Relaxed structures: Cmcm VB(001) on R-3c Zr3O(10-11)

5 cells of VB(001) on 2 of Zr3O(10-11), with [3-10] along [1-10-1]; the film is strained by +1.6% and −0.4% in the plane and +0.0% along its normal. The learned potential PET-MAD placed the film on the substrate, for up to three pairs of terminations. DFT then relaxed up to 6 Å on each side of the interface, with the rest of the substrate held and the rest of the film rigid, and the same atoms of each slab alone.

The interface (40 B, 10 O, 40 V and 30 Zr atoms), relaxed in r2SCAN+rVV10:
120
Lattice="2.8218 5.4303 0 -8.4655 5.4303 0 0 0 35.84" pbc="T T F"
Zr -3.867 5.558 6.758
Zr 1.777 5.558 6.758
O -5.669 4.527 6.979
O -0.026 4.527 6.979
Zr -1.696 3.26 7.389
Zr -4.518 8.69 7.389
Zr -6.524 6.178 8.106
Zr -0.88 6.178 8.106
Zr -4.642 3.664 8.821
Zr 1.002 3.664 8.821
O -2.788 2.498 9.245
O -5.61 7.929 9.245
Zr -0.98 1.28 9.673
Zr -3.802 6.711 9.673
Zr -1.921 4.24 10.398
Zr -4.743 9.67 10.398
Zr -6.603 7.189 11.16
Zr -0.959 7.189 11.16
O 0 0.516 11.574
O -2.822 5.946 11.574
Zr -4.692 4.728 11.915
Zr 0.95 4.738 12.012
Zr -3.684 7.691 12.644
Zr -0.86 2.269 12.766
Zr -7.587 5.116 13.5
Zr -1.859 5.297 13.564
O -5.628 3.921 13.857
O -0.05 3.992 13.897
Zr -3.728 2.763 14.185
Zr -6.706 8.097 14.332
Zr -4.808 5.745 14.721
Zr 1.022 5.59 15.062
O -2.112 2.245 15.407
Zr -3.549 8.482 15.797
O -5.491 7.352 16.043
Zr -0.954 3.137 16.968
Zr -6.953 5.812 16.979
Zr -0.943 7.048 17.071
Zr -3.704 5.484 17.221
Zr -6.378 9.02 17.222
B -2.614 2.937 18.816
V 1.087 6.117 18.839
B -2.653 7.212 18.813
V -4.691 3.901 18.936
B 0.26 4.015 18.915
B -5.436 6.174 18.911
B -5.426 10.516 18.94
V -1.774 5.057 18.99
V -7.484 7.247 19.05
V -4.592 8.307 18.98
V -0.951 2.803 20.331
B -2.973 3.833 20.33
V -0.941 7.131 20.315
B -2.961 8.147 20.345
B -0.155 0.581 20.381
V 1.89 3.876 20.373
B -0.11 4.949 20.351
V -6.59 4.952 20.366
V -3.775 6.025 20.352
B -5.778 7.093 20.383
B -2.605 2.889 21.822
V -4.615 3.927 21.837
B 0.222 3.984 21.838
V -1.789 5.021 21.848
V 1.03 6.121 21.84
B -2.597 7.225 21.826
V -4.605 8.277 21.85
B -5.42 6.145 21.851
V -7.432 7.199 21.867
B -5.425 10.499 21.857
B -0.138 0.577 23.322
V -0.949 2.791 23.307
B -2.958 3.831 23.31
V 1.874 3.872 23.316
B -0.133 4.921 23.315
V -6.587 4.957 23.318
V -3.762 6.043 23.31
B -5.774 7.09 23.323
V -0.946 7.131 23.305
B -2.952 8.172 23.314
B -2.602 2.888 24.789
V -4.612 3.94 24.793
B 0.22 3.974 24.789
V -1.79 5.026 24.793
B -5.424 6.146 24.789
V 1.032 6.112 24.793
V -7.433 7.198 24.793
B -2.602 7.232 24.789
V -4.612 8.284 24.793
B -5.424 10.491 24.789
B -0.135 0.571 26.266
V -0.947 2.78 26.258
B -2.956 3.829 26.266
V 1.874 3.866 26.258
B -0.135 4.915 26.266
V -6.591 4.952 26.258
V -3.769 6.038 26.258
B -5.778 7.087 26.266
V -0.947 7.124 26.258
B -2.956 8.174 26.266
B -2.59 2.86 27.733
B 0.232 3.946 27.733
B -5.412 6.118 27.733
B -2.59 7.204 27.733
B -5.412 10.463 27.733
V -4.612 3.94 27.784
V -1.79 5.026 27.784
V 1.032 6.112 27.784
V -7.434 7.198 27.784
V -4.612 8.284 27.784
B -0.106 0.495 29.173
V -0.965 2.836 29.168
B -2.928 3.754 29.173
V 1.857 3.922 29.168
B -0.106 4.84 29.173
V -6.609 5.008 29.168
V -3.787 6.094 29.168
B -5.749 7.012 29.173
V -0.965 7.18 29.168
B -2.928 8.098 29.173

The slab of R-3c Zr3O(10-11) alone (10 O and 30 Zr atoms), relaxed in r2SCAN+rVV10:
40
Lattice="2.8218 5.4303 0 -8.4655 5.4303 0 0 0 24" pbc="T T F"
Zr -3.867 5.558 6.774
Zr 1.777 5.558 6.774
O -5.669 4.527 6.994
O -0.026 4.527 6.994
Zr -1.696 3.26 7.404
Zr -4.518 8.69 7.404
Zr -6.524 6.178 8.122
Zr -0.88 6.178 8.122
Zr -4.642 3.664 8.836
Zr 1.002 3.664 8.836
O -2.788 2.498 9.261
O -5.61 7.929 9.261
Zr -0.98 1.28 9.688
Zr -3.802 6.711 9.688
Zr -1.921 4.24 10.413
Zr -4.743 9.67 10.413
Zr -6.603 7.189 11.176
Zr -0.959 7.189 11.176
O 0 0.516 11.589
O -2.822 5.946 11.589
Zr -4.69 4.713 12.019
Zr 0.953 4.713 12.019
Zr -0.898 2.219 12.762
Zr -3.72 7.65 12.762
Zr -7.489 5.177 13.502
Zr -1.846 5.177 13.502
O -5.641 3.96 13.912
O 0.002 3.96 13.912
Zr -3.807 2.729 14.351
Zr -6.629 8.159 14.351
Zr -4.765 5.692 15.109
Zr 0.879 5.692 15.109
Zr -0.912 3.18 15.85
Zr -3.734 8.611 15.85
O -2.805 2.071 16.286
O -5.627 7.502 16.286
Zr -7.375 6.043 16.558
Zr -1.731 6.043 16.558
Zr -3.833 3.715 17.221
Zr 1.81 3.715 17.221

The strained slab of Cmcm VB(001) alone (40 B and 40 V atoms), relaxed in r2SCAN+rVV10:
80
Lattice="2.8218 5.4303 0 -8.4655 5.4303 0 0 0 24" pbc="T T F"
B -2.595 2.96 6.883
V -4.561 3.884 6.905
B 0.227 4.046 6.883
V -1.739 4.97 6.905
V 1.082 6.056 6.905
B -5.417 6.218 6.883
V -7.383 7.142 6.905
B -2.595 7.304 6.883
V -4.561 8.228 6.905
B -5.417 10.562 6.883
B -0.114 0.603 8.332
V -0.913 2.789 8.257
B -2.936 3.861 8.332
V 1.909 3.875 8.257
B -0.114 4.947 8.332
V -6.557 4.961 8.257
V -3.735 6.047 8.257
B -5.758 7.119 8.332
V -0.913 7.133 8.257
B -2.936 8.205 8.332
B -2.568 2.893 9.785
V -4.579 3.935 9.787
B 0.253 3.979 9.785
V -1.757 5.021 9.787
V 1.065 6.107 9.787
B -5.39 6.151 9.785
V -7.401 7.193 9.787
B -2.568 7.237 9.785
V -4.579 8.279 9.787
B -5.39 10.495 9.785
B -0.104 0.579 11.266
V -0.915 2.796 11.253
B -2.926 3.837 11.266
V 1.907 3.883 11.253
B -0.104 4.923 11.266
V -6.559 4.969 11.253
V -3.737 6.055 11.253
B -5.748 7.095 11.266
V -0.915 7.141 11.253
B -2.926 8.181 11.266
B -2.573 2.893 12.735
V -4.582 3.945 12.738
B 0.249 3.98 12.735
V -1.76 5.031 12.738
V 1.062 6.117 12.738
B -5.395 6.152 12.735
V -7.404 7.203 12.738
B -2.573 7.238 12.735
V -4.582 8.289 12.738
B -5.395 10.496 12.735
B -0.105 0.576 14.212
V -0.918 2.785 14.203
B -2.927 3.835 14.212
V 1.904 3.871 14.203
B -0.105 4.921 14.212
V -6.561 4.957 14.203
V -3.74 6.043 14.203
B -5.749 7.093 14.212
V -0.918 7.129 14.203
B -2.927 8.179 14.212
B -2.56 2.865 15.678
V -4.582 3.945 15.73
B 0.261 3.952 15.678
V -1.761 5.031 15.73
B -5.382 6.124 15.678
V 1.061 6.117 15.73
V -7.404 7.203 15.73
B -2.56 7.21 15.678
V -4.582 8.289 15.73
B -5.382 10.468 15.678
B -0.076 0.501 17.118
V -0.936 2.841 17.114
B -2.898 3.759 17.118
V 1.886 3.927 17.114
B -0.076 4.845 17.118
V -6.579 5.013 17.114
V -3.757 6.099 17.114
B -5.72 7.017 17.118
V -0.936 7.185 17.114
B -2.898 8.103 17.118

The interface (40 B, 10 O, 40 V and 30 Zr atoms), relaxed in r2SCAN+rVV10:
120
Lattice="2.8218 5.4303 0 -8.4655 5.4303 0 0 0 35.84" pbc="T T F"
Zr -6.736 6.276 6.754
Zr -1.092 6.276 6.754
Zr -4.658 3.795 7.497
Zr 0.986 3.795 7.497
O -2.818 2.429 7.725
O -5.64 7.859 7.725
Zr -0.946 1.297 8.19
Zr -3.768 6.727 8.19
Zr -1.963 4.201 8.841
Zr -4.785 9.631 8.841
Zr -6.597 7.15 9.68
Zr -0.953 7.15 9.68
O 0.003 0.517 10.082
O -2.819 5.948 10.082
Zr -4.662 4.731 10.495
Zr 0.981 4.731 10.495
Zr -0.898 2.25 11.238
Zr -3.72 7.68 11.238
Zr -7.503 5.188 11.974
Zr -1.859 5.188 11.974
O -0.004 3.938 12.378
O -5.653 4.009 12.458
Zr -6.574 8.225 12.82
Zr -3.812 2.793 12.855
Zr 0.849 5.638 13.502
Zr -4.811 5.725 13.703
Zr -1.009 3.021 14.183
Zr -3.808 8.643 14.341
O -2.894 1.885 14.705
O -5.672 7.57 14.735
Zr -1.906 5.993 14.886
Zr -7.53 6.44 15.053
Zr -3.832 3.413 16.102
Zr 0.994 6.476 16.486
Zr -6.138 8.989 16.608
O 0.09 0.239 16.845
O -2.465 4.847 16.778
Zr -0.656 3.748 17.08
Zr -6.22 5.06 17.136
Zr -3.483 6.759 17.168
V 0.196 1.105 18.711
B -1.785 2.167 18.728
B 1.033 3.208 18.8
V -2.637 4.49 18.83
B -4.626 5.42 18.881
V 0.214 5.44 18.931
B -1.76 6.552 18.897
V -5.453 7.556 18.923
B -4.64 9.624 18.919
V -2.591 8.711 18.956
V -0.644 3.361 20.248
B -1.426 1.226 20.25
V -3.439 2.288 20.287
V 2.171 4.423 20.281
B -4.254 4.474 20.321
V -6.304 5.494 20.287
B -1.448 5.57 20.32
V -3.462 6.612 20.324
B -7.117 7.71 20.273
B -4.275 8.772 20.35
V 0.202 1.102 21.764
B -1.79 2.158 21.758
B 1.008 3.232 21.768
V -2.608 4.375 21.788
B -4.627 5.414 21.794
V 0.212 5.459 21.784
B -1.796 6.511 21.793
V -5.454 7.61 21.794
V -2.612 8.715 21.808
B -4.641 9.748 21.796
B -1.443 1.216 23.249
V -0.636 3.344 23.247
V -3.449 2.259 23.254
V 2.177 4.428 23.256
B -4.265 4.472 23.265
V -6.284 5.511 23.253
B -1.443 5.557 23.262
V -3.457 6.603 23.259
B -7.102 7.725 23.254
B -4.278 8.81 23.266
V 0.207 1.104 24.736
B -1.802 2.155 24.732
B 1.02 3.241 24.732
V -2.615 4.362 24.736
B -4.624 5.413 24.732
V 0.207 5.448 24.736
B -1.802 6.5 24.732
V -5.436 7.62 24.736
V -2.615 8.706 24.736
B -4.624 9.758 24.732
B -1.448 1.214 26.209
V -3.457 2.264 26.201
V -0.635 3.35 26.201
V 2.187 4.436 26.201
B -4.27 4.473 26.209
V -6.279 5.522 26.201
B -1.448 5.559 26.209
V -3.457 6.608 26.201
B -7.091 7.731 26.209
B -4.27 8.817 26.209
V 0.208 1.104 27.727
B -1.814 2.183 27.675
B 1.008 3.269 27.675
V -2.614 4.362 27.727
B -4.636 5.442 27.675
V 0.208 5.448 27.727
B -1.814 6.528 27.675
V -5.436 7.62 27.727
V -2.614 8.706 27.727
B -4.636 9.786 27.675
B -1.477 1.29 29.116
V -3.439 2.208 29.111
V -0.617 3.294 29.111
V 2.205 4.38 29.111
B -4.298 4.548 29.116
V -6.261 5.466 29.111
B -1.477 5.634 29.116
V -3.439 6.552 29.111
B -7.12 7.806 29.116
B -4.298 8.892 29.116

The slab of R-3c Zr3O(10-11) alone (10 O and 30 Zr atoms), relaxed in r2SCAN+rVV10:
40
Lattice="2.8218 5.4303 0 -8.4655 5.4303 0 0 0 24" pbc="T T F"
Zr -6.736 6.276 6.773
Zr -1.092 6.276 6.773
Zr -4.658 3.795 7.516
Zr 0.986 3.795 7.516
O -2.818 2.429 7.744
O -5.64 7.859 7.744
Zr -0.946 1.297 8.209
Zr -3.768 6.727 8.209
Zr -1.963 4.201 8.86
Zr -4.785 9.631 8.86
Zr -6.597 7.15 9.699
Zr -0.953 7.15 9.699
O 0.003 0.517 10.101
O -2.819 5.948 10.101
Zr -4.662 4.731 10.514
Zr 0.981 4.731 10.514
Zr -0.898 2.25 11.257
Zr -3.72 7.68 11.257
Zr -7.503 5.188 11.993
Zr -1.859 5.188 11.993
O -5.645 3.96 12.422
O -0.002 3.96 12.422
Zr -3.79 2.721 12.84
Zr -6.612 8.151 12.84
Zr -4.727 5.674 13.595
Zr 0.917 5.674 13.595
Zr -0.967 3.224 14.352
Zr -3.789 8.654 14.352
O -2.8 1.97 14.788
O -5.621 7.4 14.788
Zr -7.478 6.247 15.203
Zr -1.835 6.247 15.203
Zr -3.665 3.734 15.863
Zr -6.487 9.164 15.863
Zr -1.766 1.148 16.608
Zr -4.587 6.578 16.608
O -2.86 5.365 17.018
O 2.784 5.365 17.018
Zr -6.7 4.357 17.273
Zr -1.056 4.357 17.273

The interface (40 B, 10 O, 40 V and 30 Zr atoms), relaxed in r2SCAN+rVV10:
120
Lattice="2.8218 5.4303 0 -8.4655 5.4303 0 0 0 35.84" pbc="T T F"
Zr -1.72 3.15 6.723
Zr -4.542 8.581 6.723
Zr -6.751 6.202 7.416
Zr -1.107 6.202 7.416
Zr -4.728 3.757 8.072
Zr 0.916 3.757 8.072
O -2.788 2.468 8.474
O -5.609 7.898 8.474
Zr -0.975 1.215 8.955
Zr -3.797 6.646 8.955
Zr -1.924 4.205 9.661
Zr -4.746 9.635 9.661
Zr -6.612 7.176 10.375
Zr -0.968 7.176 10.375
O -0.003 0.515 10.852
O -2.825 5.946 10.852
Zr -4.68 4.713 11.27
Zr 0.964 4.713 11.27
Zr -0.896 2.24 11.996
Zr -3.718 7.67 11.996
Zr -7.476 5.231 12.721
Zr -1.86 5.169 12.699
O 0.022 3.952 13.129
O -5.572 4.029 13.163
Zr -6.546 8.074 13.606
Zr -3.878 2.603 13.774
Zr 0.902 5.596 14.344
Zr -4.427 5.641 14.494
Zr -0.916 3.079 14.894
Zr -3.867 8.977 14.943
O -2.675 1.962 15.533
O -5.479 7.454 15.538
Zr 1.617 3.708 16.506
Zr -7.027 6.181 16.666
O -3.368 5.491 16.765
Zr -3.868 3.409 16.922
Zr -1.286 5.07 17.055
O -4.633 9.484 17.071
Zr -4.02 7.44 17.236
Zr -1.467 1.175 17.275
B -2.323 3.502 18.809
V -6.122 4.634 18.84
B 0.505 4.731 18.772
V -0.245 2.648 18.902
B -8.067 5.885 18.937
B -5.338 6.756 18.912
B -2.379 7.892 18.886
V -5.918 9.131 18.904
V -3.251 5.685 18.974
V -0.436 6.845 19.054
B -2.004 2.651 20.329
V -4.052 3.679 20.312
B 0.836 3.787 20.322
V -1.217 4.775 20.315
B -4.904 5.854 20.345
V -4.067 8.004 20.326
B -4.845 10.297 20.348
V 1.604 5.906 20.36
V -6.885 7.002 20.373
B -2.08 6.959 20.372
V -0.365 2.566 21.826
B -2.39 3.598 21.81
V -6.038 4.705 21.829
B 0.433 4.692 21.819
B -8.031 5.774 21.84
V -3.22 5.794 21.844
B -5.222 6.834 21.831
V -0.382 6.902 21.848
B -2.403 7.935 21.831
V -6.022 9.072 21.826
B -2.032 2.659 23.3
V -4.049 3.696 23.293
B 0.789 3.747 23.301
V -1.225 4.789 23.291
B -4.869 5.905 23.307
V 1.597 5.877 23.299
V -6.871 6.962 23.31
B -2.041 6.993 23.309
V -4.052 8.036 23.295
B -4.859 10.257 23.308
V -0.382 2.547 24.78
B -2.391 3.598 24.776
V -6.025 4.719 24.78
B 0.431 4.684 24.776
B -8.035 5.77 24.776
V -3.204 5.805 24.78
B -5.213 6.856 24.776
V -0.382 6.891 24.78
B -2.391 7.943 24.776
V -6.025 9.063 24.78
V -4.046 3.707 26.245
V -1.224 4.793 26.245
V 1.598 5.879 26.245
V -6.868 6.965 26.245
V -4.046 8.051 26.245
B -2.037 2.657 26.253
B 0.785 3.743 26.253
B -4.859 5.915 26.253
B -2.037 7.001 26.253
B -4.859 10.26 26.253
B -2.403 3.626 27.72
B 0.419 4.712 27.72
B -8.047 5.798 27.72
B -5.225 6.884 27.72
B -2.403 7.971 27.72
V -0.381 2.547 27.771
V -6.025 4.719 27.771
V -3.203 5.805 27.771
V -0.381 6.891 27.771
V -6.025 9.063 27.771
B -2.066 2.733 29.16
V -4.028 3.651 29.155
B 0.756 3.819 29.16
V -1.206 4.737 29.155
V 1.616 5.823 29.155
B -4.887 5.991 29.16
V -6.85 6.909 29.155
B -2.066 7.077 29.16
V -4.028 7.995 29.155
B -4.887 10.335 29.16

The slab of R-3c Zr3O(10-11) alone (10 O and 30 Zr atoms), relaxed in r2SCAN+rVV10:
40
Lattice="2.8218 5.4303 0 -8.4655 5.4303 0 0 0 24" pbc="T T F"
Zr -1.72 3.15 6.517
Zr -4.542 8.581 6.517
Zr -6.751 6.202 7.21
Zr -1.107 6.202 7.21
Zr -4.728 3.757 7.866
Zr 0.916 3.757 7.866
O -2.788 2.468 8.269
O -5.609 7.898 8.269
Zr -0.975 1.215 8.75
Zr -3.797 6.646 8.75
Zr -1.924 4.205 9.455
Zr -4.746 9.635 9.455
Zr -6.612 7.176 10.169
Zr -0.968 7.176 10.169
O -0.003 0.515 10.646
O -2.825 5.946 10.646
Zr -4.68 4.713 11.064
Zr 0.964 4.713 11.064
Zr -0.896 2.24 11.79
Zr -3.718 7.67 11.79
Zr -7.499 5.192 12.536
Zr -1.855 5.192 12.536
O -5.631 3.962 12.948
O 0.013 3.962 12.948
Zr -3.779 2.688 13.416
Zr -6.601 8.119 13.416
Zr -4.693 5.662 14.134
Zr 0.951 5.662 14.134
Zr -0.921 3.224 14.828
Zr -3.743 8.654 14.828
O -2.796 1.984 15.302
O -5.618 7.415 15.302
Zr -7.415 6.039 15.991
Zr -1.772 6.039 15.991
Zr -3.759 3.668 16.411
Zr 1.885 3.668 16.411
Zr -1.724 1.314 17.056
Zr -4.546 6.744 17.056
O -3.196 5.352 17.511
O 2.447 5.352 17.511
